Relaxed point defects in Ge5Al2O13 (P-1)

Each is one defect in a periodic cell, named by the atoms that it adds and removes. Nearby atoms may have rearranged, and its site needn't be the most stable one. Unless it was free, the lattice is the bulk crystal's, which may come from another functional.

One interstitial H atom (Al12Ge30HO78, charge +1), loosely relaxed in r2SCAN+rVV10:
121
Lattice="7.362 -6.4829 0.0888 -8.383 -6.4673 0.1952 -0.1695 -1.531 -10.7005" pbc="T T T"
Ge 1.944 -8.004 -10.563
Ge -2.252 -11.243 -10.476
O -0.677 -5.793 -10.519
O 4.579 -5.807 -10.538
O 1.46 -12.293 -10.376
H -0.885 -7.97 -10.406
O 1.96 -6.208 -10.054
O -3.262 -6.211 -10.026
O -1.15 -12.678 -9.895
O -1.595 -8.013 -9.64
O -6.967 -8.028 -9.485
O 3.513 -8.016 -9.546
O 6.163 -8.429 -9.076
O 0.914 -8.458 -9.023
O -4.29 -8.435 -9.011
Ge -1.725 -6.159 -8.961
Ge 3.526 -6.23 -8.994
Ge -5.89 -9.455 -8.858
Ge 4.589 -9.436 -8.926
O 0.925 -4.01 -8.881
Ge 0.412 -12.747 -8.831
O 3.04 -10.493 -8.754
Ge -0.599 -9.566 -8.809
O -2.217 -10.463 -8.71
O -1.693 -4.399 -8.412
O 0.447 -10.956 -8.265
O -4.825 -10.898 -8.258
O -5.343 -6.24 -7.958
O -0.123 -6.224 -8.005
O 5.13 -6.228 -8.027
O -2.702 -6.721 -7.473
O 2.508 -6.689 -7.48
Ge 6.17 -7.631 -7.38
Ge -0.126 -4.425 -7.367
O -0.615 -13.173 -7.318
Ge -4.314 -7.637 -7.309
Ge 0.921 -7.626 -7.342
Ge -3.277 -10.914 -7.196
Ge 2.007 -10.933 -7.23
O -0.624 -8.718 -7.164
O 4.63 -8.707 -7.202
O -5.852 -8.709 -7.142
O -0.166 -2.638 -6.649
O -3.303 -9.117 -6.483
O 1.943 -9.126 -6.525
O 1.417 -4.569 -6.283
O -3.815 -4.572 -6.247
O -1.716 -11.045 -6.125
O -1.051 -5.073 -5.873
O 4.196 -5.082 -5.891
Al 1.619 -2.701 -5.852
Al -2.595 -5.938 -5.813
Al 2.643 -5.93 -5.837
Al -0.487 -12.405 -5.677
O 1.074 -11.561 -5.738
Al -1.519 -9.19 -5.671
Al 3.73 -9.182 -5.723
O 6.11 -6.991 -5.58
O -4.366 -6.981 -5.518
O 0.852 -6.989 -5.548
O -2.046 -7.493 -4.871
O 3.178 -7.498 -4.901
O -7.303 -7.487 -4.835
Al -4.919 -5.296 -4.686
Al 0.325 -5.292 -4.74
O -2.26 -2.923 -4.676
Al -0.704 -2.074 -4.737
Al -2.811 -11.777 -4.562
Al -3.835 -8.552 -4.578
Al 1.406 -8.548 -4.605
O -5.389 -9.397 -4.525
O -0.141 -9.408 -4.542
O 0.523 -3.435 -4.293
O 2.634 -9.911 -4.169
O -2.608 -9.909 -4.132
O -3.137 -5.358 -3.888
O 2.107 -5.363 -3.933
O -1.028 -11.837 -3.766
O -0.577 -5.766 -3.255
O 4.661 -5.772 -3.277
O -5.834 -5.758 -3.214
Ge -3.185 -3.553 -3.178
Ge 2.08 -3.567 -3.22
Ge -2.12 -6.849 -3.075
Ge 3.123 -6.847 -3.105
O -0.578 -1.31 -3.095
Ge -1.063 -10.046 -3.041
O 1.519 -7.768 -2.955
Ge -7.368 -6.844 -3.035
O -3.709 -7.786 -2.938
O 4.157 -8.247 -2.456
O -6.327 -8.248 -2.393
O -1.084 -8.247 -2.411
O 3.631 -3.581 -2.162
O -1.628 -3.548 -2.133
O 0.491 -10.047 -1.988
O -4.234 -3.987 -1.658
O 1.023 -4.001 -1.7
Ge -0.559 -4.963 -1.585
Ge 4.696 -5.029 -1.559
Ge -1.6 -1.747 -1.582
O -2.123 -10.464 -1.532
Ge -5.805 -5.014 -1.497
Ge -4.728 -8.254 -1.428
Ge 0.515 -8.256 -1.45
O -2.12 -6.025 -1.385
O 3.105 -6.042 -1.41
O -7.369 -6.038 -1.343
O -4.741 -6.458 -0.885
O 5.772 -6.457 -0.933
O 0.426 -6.458 -0.803
O -0.043 -1.796 -0.515
O -3.166 -8.258 -0.36
O 2.062 -8.264 -0.387
O -2.652 -2.189 -0.034
O -5.774 -8.669 0.121
O -0.526 -8.678 0.116
Ge -3.197 -6.451 0.116
Ge 7.356 -6.478 0.088
Ge 1.054 -3.228 0.061
Ge 3.161 -9.704 0.183

One interstitial H atom (Al12Ge30HO78, charge -1), loosely relaxed in r2SCAN+rVV10:
121
Lattice="7.362 -6.4829 0.0888 -8.383 -6.4673 0.1952 -0.1695 -1.531 -10.7005" pbc="T T T"
Ge -2.267 -11.252 -10.465
Ge 1.927 -8.028 -10.548
O -0.647 -5.826 -10.504
O 4.572 -5.834 -10.526
O 1.469 -12.313 -10.397
O -3.21 -6.261 -10.103
O 1.974 -6.219 -10.056
O -1.192 -12.711 -9.939
O 3.488 -8.062 -9.511
O -6.993 -8.034 -9.501
O -1.727 -8.045 -9.488
O 6.147 -8.449 -9.091
Ge 4.615 -9.512 -8.965
O -4.342 -8.425 -9.011
O 0.876 -8.408 -9.012
Ge 3.506 -6.258 -8.973
Ge -1.71 -6.247 -8.964
Ge 0.354 -12.739 -8.877
O 3.301 -10.751 -8.868
Ge -5.903 -9.453 -8.861
Ge -0.666 -9.483 -8.867
O 0.932 -4.021 -8.88
O -2.284 -10.465 -8.73
O -1.622 -4.44 -8.451
O 0.205 -11.026 -8.325
O -4.849 -10.908 -8.26
H 1.912 -9.668 -7.974
O -0.123 -6.253 -7.951
O -5.419 -6.243 -7.967
O 5.106 -6.244 -8.016
O -2.759 -6.659 -7.455
O 2.494 -6.663 -7.451
Ge 6.134 -7.662 -7.388
Ge -0.129 -4.451 -7.365
O -0.653 -13.223 -7.333
Ge 1.923 -10.956 -7.283
Ge -4.339 -7.612 -7.321
Ge -3.299 -10.907 -7.212
O 4.605 -8.749 -7.216
Ge 0.919 -7.638 -7.249
O -5.87 -8.705 -7.14
O -0.615 -8.739 -7.136
O -0.188 -2.644 -6.644
O -3.317 -9.104 -6.49
O 1.411 -4.535 -6.276
O 1.897 -8.865 -6.195
O -3.888 -4.539 -6.228
O -1.746 -11.049 -6.125
O -1.078 -5.04 -5.86
O 4.179 -5.049 -5.894
Al 1.606 -2.687 -5.852
Al -2.633 -5.89 -5.809
Al 2.622 -5.905 -5.799
Al -0.518 -12.411 -5.722
O 1.019 -11.532 -5.75
Al -1.531 -9.191 -5.67
Al 3.662 -9.132 -5.708
O 6.091 -6.988 -5.584
O -4.405 -6.965 -5.523
O 0.826 -6.872 -5.46
O -7.311 -7.472 -4.857
O -2.072 -7.483 -4.884
O 3.253 -7.387 -4.842
Al -0.725 -2.072 -4.76
Al 0.299 -5.253 -4.717
Al -4.948 -5.239 -4.718
O -2.281 -2.91 -4.701
Al -2.826 -11.765 -4.571
Al -3.847 -8.53 -4.593
O -5.402 -9.376 -4.522
O -0.168 -9.392 -4.52
Al 1.364 -8.495 -4.54
O 0.513 -3.41 -4.292
O -2.621 -9.899 -4.138
O 2.63 -9.891 -4.113
O -3.137 -5.355 -3.909
O 2.103 -5.318 -3.896
O -1.04 -11.829 -3.768
O 4.673 -5.738 -3.266
O -5.83 -5.752 -3.232
O -0.581 -5.763 -3.247
Ge -3.166 -3.558 -3.189
Ge 2.073 -3.554 -3.205
Ge -7.368 -6.829 -3.061
Ge -2.117 -6.847 -3.084
Ge 3.143 -6.83 -3.082
O -0.571 -1.307 -3.123
Ge -1.072 -10.038 -3.033
O -3.711 -7.784 -2.947
O 1.545 -7.764 -2.921
O 4.182 -8.249 -2.477
O -6.331 -8.233 -2.401
O -1.077 -8.244 -2.423
O -1.599 -3.582 -2.156
O 3.627 -3.57 -2.151
O 0.494 -10.052 -1.989
O -4.219 -4.006 -1.684
O 1.019 -3.997 -1.697
Ge -1.574 -1.77 -1.615
O -2.133 -10.455 -1.534
Ge -5.79 -5.03 -1.496
Ge -0.541 -5.035 -1.526
Ge 4.702 -5.027 -1.548
Ge 0.516 -8.257 -1.423
Ge -4.73 -8.239 -1.429
O -2.1 -6.069 -1.39
O 3.142 -6.055 -1.386
O -7.36 -6.045 -1.362
O 5.796 -6.463 -0.971
O -4.706 -6.465 -0.884
O 0.532 -6.467 -0.887
O -0.016 -1.808 -0.539
O -3.181 -8.288 -0.363
O 2.072 -8.298 -0.353
O -2.592 -2.181 -0.123
Ge -4.13 -3.272 0.044
Ge -0.016 -0.019 -0.024
O -5.778 -8.67 0.117
O -0.565 -8.668 0.085
Ge 1.06 -3.245 0.062
Ge -3.118 -6.503 0.152

One interstitial H atom (Al12Ge30HO78, charge +1), loosely relaxed in HSE06:
121
Lattice="7.362 -6.4829 0.0888 -8.383 -6.4673 0.1952 -0.1695 -1.531 -10.7005" pbc="T T T"
Ge 1.943 -8.003 -10.565
Ge -2.251 -11.242 -10.476
O -0.674 -5.795 -10.518
O 4.588 -5.81 -10.538
O 1.468 -12.298 -10.376
H -0.913 -7.965 -10.386
O 1.965 -6.209 -10.06
O -3.257 -6.215 -10.03
O -1.145 -12.681 -9.9
O -1.602 -8.012 -9.637
O -6.974 -8.029 -9.479
O 3.504 -8.016 -9.54
O 6.155 -8.426 -9.076
O 0.909 -8.457 -9.022
O -4.296 -8.433 -9.013
Ge -1.726 -6.155 -8.961
Ge 3.526 -6.231 -8.995
Ge -5.892 -9.458 -8.859
Ge 4.586 -9.436 -8.927
O 0.929 -4.017 -8.88
Ge 0.412 -12.752 -8.832
O 3.044 -10.5 -8.753
Ge -0.594 -9.574 -8.809
O -2.21 -10.47 -8.708
O -1.69 -4.4 -8.417
O 0.452 -10.961 -8.271
O -4.82 -10.901 -8.264
O -5.351 -6.244 -7.951
O -0.132 -6.229 -8
O 5.123 -6.231 -8.02
O -2.708 -6.721 -7.478
O 2.502 -6.69 -7.483
Ge 6.17 -7.631 -7.382
Ge -0.128 -4.431 -7.368
O -0.619 -13.174 -7.321
Ge -4.315 -7.639 -7.311
Ge 0.92 -7.629 -7.344
Ge -3.278 -10.919 -7.197
Ge 2.007 -10.939 -7.23
O -0.62 -8.726 -7.167
O 4.635 -8.712 -7.204
O -5.846 -8.717 -7.145
O -0.166 -2.643 -6.65
O -3.304 -9.121 -6.485
O 1.944 -9.132 -6.526
O 1.409 -4.57 -6.283
O -3.821 -4.574 -6.247
O -1.722 -11.045 -6.125
O -1.05 -5.076 -5.875
O 4.198 -5.082 -5.892
Al 1.619 -2.701 -5.853
Al -2.596 -5.94 -5.815
Al 2.642 -5.931 -5.839
Al -0.487 -12.406 -5.679
O 1.076 -11.563 -5.738
Al -1.517 -9.191 -5.671
Al 3.731 -9.181 -5.724
O 0.856 -6.992 -5.553
O 6.115 -6.993 -5.584
O -4.361 -6.984 -5.524
O -2.049 -7.491 -4.867
O 3.175 -7.495 -4.896
O -7.306 -7.485 -4.832
Al -4.919 -5.296 -4.685
Al 0.323 -5.292 -4.739
O -2.26 -2.922 -4.676
Al -0.703 -2.072 -4.735
Al -2.811 -11.777 -4.561
Al -3.835 -8.551 -4.576
Al 1.409 -8.547 -4.602
O -5.391 -9.397 -4.524
O -0.141 -9.405 -4.54
O 0.53 -3.435 -4.293
O 2.642 -9.91 -4.169
O -2.6 -9.907 -4.133
O -3.137 -5.354 -3.888
O 2.108 -5.359 -3.932
O -1.027 -11.832 -3.765
O -0.583 -5.76 -3.252
O 4.656 -5.764 -3.275
O -5.839 -5.752 -3.212
Ge 2.081 -3.563 -3.219
Ge -3.181 -3.549 -3.177
Ge -2.12 -6.848 -3.074
Ge 3.125 -6.845 -3.103
O -0.572 -1.309 -3.093
Ge -1.061 -10.039 -3.04
O 1.526 -7.768 -2.952
Ge -7.368 -6.842 -3.033
O -3.704 -7.786 -2.936
O 4.168 -8.244 -2.463
O -6.321 -8.245 -2.4
O -1.076 -8.242 -2.416
O 3.626 -3.578 -2.156
O -1.629 -3.547 -2.127
O 0.488 -10.042 -1.983
O -4.238 -3.981 -1.659
O 1.016 -3.994 -1.702
Ge -0.558 -4.964 -1.581
Ge 4.699 -5.027 -1.557
Ge -1.598 -1.746 -1.582
O -2.127 -10.457 -1.533
Ge -5.805 -5.01 -1.497
Ge -4.729 -8.253 -1.429
Ge 0.516 -8.25 -1.45
O -2.117 -6.027 -1.385
O 3.113 -6.044 -1.41
O -7.361 -6.039 -1.344
O -4.737 -6.458 -0.894
O 5.779 -6.457 -0.94
O 0.436 -6.458 -0.81
O -0.047 -1.794 -0.51
O -3.172 -8.255 -0.354
O 2.058 -8.262 -0.382
O -2.66 -2.183 -0.033
O -5.782 -8.665 0.121
O -0.531 -8.675 0.118
Ge 7.356 -6.478 0.087
Ge -3.204 -6.45 0.112
Ge 1.053 -3.229 0.061
Ge 3.161 -9.703 0.182

One interstitial H atom (Al12Ge30HO78, atomic moments summing to 0.9 μB), loosely relaxed in HSE06:
121
Lattice="7.362 -6.4829 0.0888 -8.383 -6.4673 0.1952 -0.1695 -1.531 -10.7005" pbc="T T T"
Ge 1.943 -8.004 -10.564
Ge -2.252 -11.243 -10.477
O -0.677 -5.791 -10.518
O 4.582 -5.814 -10.539
O 1.461 -12.3 -10.377
H -0.908 -7.967 -10.384
O 1.966 -6.209 -10.058
O -3.259 -6.212 -10.028
O -1.149 -12.682 -9.898
O -1.589 -8.017 -9.64
O -6.973 -8.033 -9.475
O 3.508 -8.018 -9.536
O 6.158 -8.425 -9.069
O 0.917 -8.458 -9.013
O -4.295 -8.432 -9.007
Ge -1.724 -6.154 -8.961
Ge 3.527 -6.231 -8.994
Ge -5.892 -9.458 -8.854
Ge 4.586 -9.437 -8.922
O 0.928 -4.015 -8.872
Ge 0.411 -12.752 -8.834
Ge -0.594 -9.571 -8.807
O -2.212 -10.469 -8.7
O 3.041 -10.497 -8.744
O -1.69 -4.397 -8.407
O 0.451 -10.959 -8.263
O -4.82 -10.9 -8.256
O -0.128 -6.228 -7.992
O 5.125 -6.232 -8.015
O -5.351 -6.243 -7.946
O -2.707 -6.721 -7.473
O 2.506 -6.689 -7.477
Ge 6.17 -7.63 -7.377
Ge -0.126 -4.43 -7.365
O -0.617 -13.174 -7.316
Ge -4.317 -7.638 -7.306
Ge 0.921 -7.628 -7.338
Ge -3.276 -10.918 -7.195
Ge 2.008 -10.936 -7.227
O -0.619 -8.723 -7.158
O 4.635 -8.709 -7.194
O -5.848 -8.714 -7.135
O -0.168 -2.64 -6.643
O -3.306 -9.118 -6.477
O 1.943 -9.128 -6.516
O 1.412 -4.572 -6.278
O -3.819 -4.576 -6.242
O -1.719 -11.048 -6.12
O -1.05 -5.076 -5.871
O 4.198 -5.082 -5.89
Al 1.616 -2.703 -5.85
Al -2.596 -5.942 -5.813
Al 2.644 -5.932 -5.836
Al -0.487 -12.408 -5.676
O 1.075 -11.563 -5.736
Al -1.519 -9.192 -5.67
Al 3.728 -9.182 -5.721
O 6.113 -6.99 -5.578
O -4.365 -6.981 -5.518
O 0.856 -6.987 -5.545
O -2.048 -7.495 -4.874
O 3.178 -7.497 -4.901
O -7.305 -7.487 -4.837
Al -4.917 -5.295 -4.688
Al 0.326 -5.291 -4.741
O -2.26 -2.921 -4.678
Al -0.704 -2.071 -4.738
Al -2.808 -11.775 -4.564
Al -3.836 -8.55 -4.58
Al 1.408 -8.545 -4.605
O -5.391 -9.397 -4.526
O -0.141 -9.405 -4.543
O 0.527 -3.432 -4.298
O 2.639 -9.908 -4.173
O -2.603 -9.906 -4.137
O -3.136 -5.356 -3.897
O 2.11 -5.361 -3.94
O -1.026 -11.835 -3.772
O -0.581 -5.762 -3.261
O 4.656 -5.767 -3.284
O -5.84 -5.756 -3.222
Ge -3.183 -3.55 -3.179
Ge 2.079 -3.564 -3.221
Ge -2.12 -6.848 -3.079
Ge 3.125 -6.846 -3.107
O -0.575 -1.309 -3.098
Ge -1.062 -10.041 -3.043
O 1.525 -7.768 -2.956
Ge -7.368 -6.844 -3.038
O -3.706 -7.786 -2.942
O 4.166 -8.243 -2.469
O -6.323 -8.245 -2.406
O -1.078 -8.243 -2.423
O 3.626 -3.58 -2.165
O -1.629 -3.547 -2.135
O 0.489 -10.045 -1.993
O -4.237 -3.983 -1.668
O 1.019 -3.996 -1.71
Ge -0.558 -4.964 -1.585
Ge 4.699 -5.027 -1.563
Ge -1.599 -1.745 -1.581
O -2.125 -10.46 -1.541
Ge -5.805 -5.01 -1.502
Ge -4.73 -8.253 -1.43
Ge 0.515 -8.251 -1.448
O -2.122 -6.026 -1.394
O 3.111 -6.045 -1.415
O -7.364 -6.041 -1.35
O -4.74 -6.456 -0.898
O 5.778 -6.454 -0.943
O 0.428 -6.457 -0.807
O -0.044 -1.792 -0.513
O -3.172 -8.258 -0.358
O 2.06 -8.263 -0.384
O -2.654 -2.179 -0.033
O -5.779 -8.663 0.121
O -0.525 -8.681 0.117
Ge 7.356 -6.478 0.088
Ge -3.205 -6.449 0.11
Ge 1.054 -3.229 0.06
Ge 3.161 -9.704 0.182

One interstitial H atom (Al12Ge30HO78, charge -1), loosely relaxed in HSE06:
121
Lattice="7.362 -6.4829 0.0888 -8.383 -6.4673 0.1952 -0.1695 -1.531 -10.7005" pbc="T T T"
Ge -2.265 -11.25 -10.467
Ge 1.927 -8.031 -10.545
O -0.64 -5.835 -10.503
O 4.583 -5.839 -10.527
O 1.477 -12.328 -10.406
O -3.209 -6.261 -10.102
O 1.979 -6.221 -10.065
O -1.187 -12.715 -9.952
O 3.484 -8.058 -9.511
O -7.005 -8.041 -9.495
O -1.731 -8.049 -9.477
O 6.136 -8.448 -9.094
Ge 4.607 -9.513 -8.967
O -4.348 -8.426 -9.011
O 0.889 -8.422 -9
Ge -1.713 -6.254 -8.964
Ge 3.504 -6.259 -8.975
Ge 0.348 -12.747 -8.889
O 3.27 -10.731 -8.89
Ge -5.904 -9.459 -8.859
Ge -0.654 -9.49 -8.864
O 0.935 -4.033 -8.88
O -2.263 -10.482 -8.725
O -1.629 -4.445 -8.457
O 0.243 -11.032 -8.357
O -4.835 -10.91 -8.272
O -5.423 -6.266 -7.971
O 5.096 -6.249 -8.009
H 1.922 -9.676 -7.859
O -0.136 -6.256 -7.944
O -2.768 -6.661 -7.458
O 2.484 -6.648 -7.458
Ge 6.13 -7.665 -7.39
Ge -0.136 -4.452 -7.364
O -0.664 -13.217 -7.343
Ge 1.936 -11.002 -7.292
Ge -4.334 -7.63 -7.317
Ge -3.294 -10.914 -7.213
O 4.606 -8.755 -7.22
Ge 0.919 -7.631 -7.244
O -5.864 -8.717 -7.141
O -0.604 -8.749 -7.136
O -0.19 -2.643 -6.652
O -3.312 -9.109 -6.495
O 1.402 -4.532 -6.279
O 1.901 -8.821 -6.187
O -3.89 -4.553 -6.224
O -1.747 -11.054 -6.126
O -1.083 -5.037 -5.863
O 4.181 -5.046 -5.897
Al 1.604 -2.691 -5.853
O 1.022 -11.548 -5.756
Al -2.636 -5.897 -5.805
Al 2.619 -5.901 -5.797
Al -0.521 -12.418 -5.723
Al -1.527 -9.197 -5.671
Al 3.654 -9.133 -5.712
O 6.093 -6.988 -5.589
O -4.402 -6.973 -5.527
O 0.823 -6.852 -5.46
O -7.317 -7.472 -4.855
O -2.074 -7.483 -4.88
O 3.257 -7.369 -4.832
Al -0.726 -2.067 -4.762
Al -4.949 -5.233 -4.714
Al 0.294 -5.243 -4.716
O -2.285 -2.904 -4.703
Al -2.826 -11.761 -4.57
Al -3.844 -8.528 -4.589
O -5.403 -9.372 -4.52
O -0.167 -9.388 -4.515
Al 1.359 -8.476 -4.535
O 0.515 -3.403 -4.292
O -2.613 -9.895 -4.139
O 2.635 -9.887 -4.118
O -3.138 -5.356 -3.901
O 2.102 -5.307 -3.887
O -1.041 -11.828 -3.764
O 4.671 -5.724 -3.262
O -0.588 -5.754 -3.244
O -5.837 -5.747 -3.233
Ge -3.166 -3.553 -3.197
Ge 2.073 -3.548 -3.206
Ge -7.369 -6.829 -3.063
Ge -2.116 -6.846 -3.083
Ge 3.148 -6.822 -3.08
O -0.568 -1.308 -3.12
Ge -1.07 -10.035 -3.034
O -3.702 -7.788 -2.94
O 1.552 -7.758 -2.915
O 4.191 -8.246 -2.487
O -6.322 -8.229 -2.409
O -1.067 -8.24 -2.431
O -1.608 -3.58 -2.151
O 3.619 -3.564 -2.142
O 0.486 -10.049 -1.983
O -4.224 -4.002 -1.691
O 1.011 -3.985 -1.698
Ge -1.577 -1.77 -1.615
O -2.138 -10.443 -1.536
Ge -5.79 -5.032 -1.501
Ge -0.54 -5.031 -1.527
Ge 4.705 -5.022 -1.547
Ge 0.516 -8.253 -1.424
Ge -4.73 -8.237 -1.428
O -7.352 -6.056 -1.363
O -2.09 -6.077 -1.386
O 3.152 -6.059 -1.385
O 5.804 -6.462 -0.979
O -4.696 -6.465 -0.892
O 0.54 -6.465 -0.891
O -0.024 -1.809 -0.534
O -3.188 -8.287 -0.352
O 2.065 -8.296 -0.359
O -2.601 -2.175 -0.127
Ge -4.134 -3.273 0.031
Ge -0.018 -0.024 -0.027
O -5.789 -8.663 0.118
O -0.572 -8.658 0.085
Ge 1.058 -3.246 0.061
Ge -3.116 -6.504 0.154
